Relaxed crystal structures

Ba2ScSbO6 (Fm-3m), relaxed in PBE:
{"group": "Fm-3m", "cell": {"a": 8.29}, "sites": [["Ba", "8c", 0.25, 0.25, 0.25], ["Sc", "4a", 0, 0, 0], ["Sb", "4b", 0.5, 0.5, 0.5], ["O", "24e", 0.2561, 0, 0]]}

LiSc2SbO6 (R3), relaxed in r2SCAN:
{"group": "R3", "cell": {"a": 5.277, "c": 14.004}, "sites": [["Li", "3a", 0, 0, 0], ["Sc", "3a", 0, 0, 0.5098], ["Sc", "3a", 0, 0, 0.2241], ["Sb", "3a", 0, 0, 0.7182], ["O", "9b", -0.0204, 0.7017, 0.6243], ["O", "9b", 0.0292, 0.3339, 0.7909]]}

LuZn2SbO6 (R3), relaxed in r2SCAN:
{"group": "R3", "cell": {"a": 5.305, "c": 14.332}, "sites": [["Zn", "3a", 0, 0, 0], ["Zn", "3a", 0, 0, 0.4918], ["Lu", "3a", 0, 0, 0.2174], ["Sb", "3a", 0, 0, 0.7102], ["O", "9b", 0.005, 0.7104, 0.622], ["O", "9b", 0.0232, 0.3327, 0.781]]}

YMg2SbO6 (R3), relaxed in r2SCAN:
{"group": "R3", "cell": {"a": 5.313, "c": 14.339}, "sites": [["Mg", "3a", 0, 0, 0], ["Mg", "3a", 0, 0, 0.4926], ["Y", "3a", 0, 0, 0.2126], ["Sb", "3a", 0, 0, 0.6988], ["O", "9b", 0.0249, 0.7275, 0.6062], ["O", "9b", 0.0224, 0.3394, 0.7649]]}
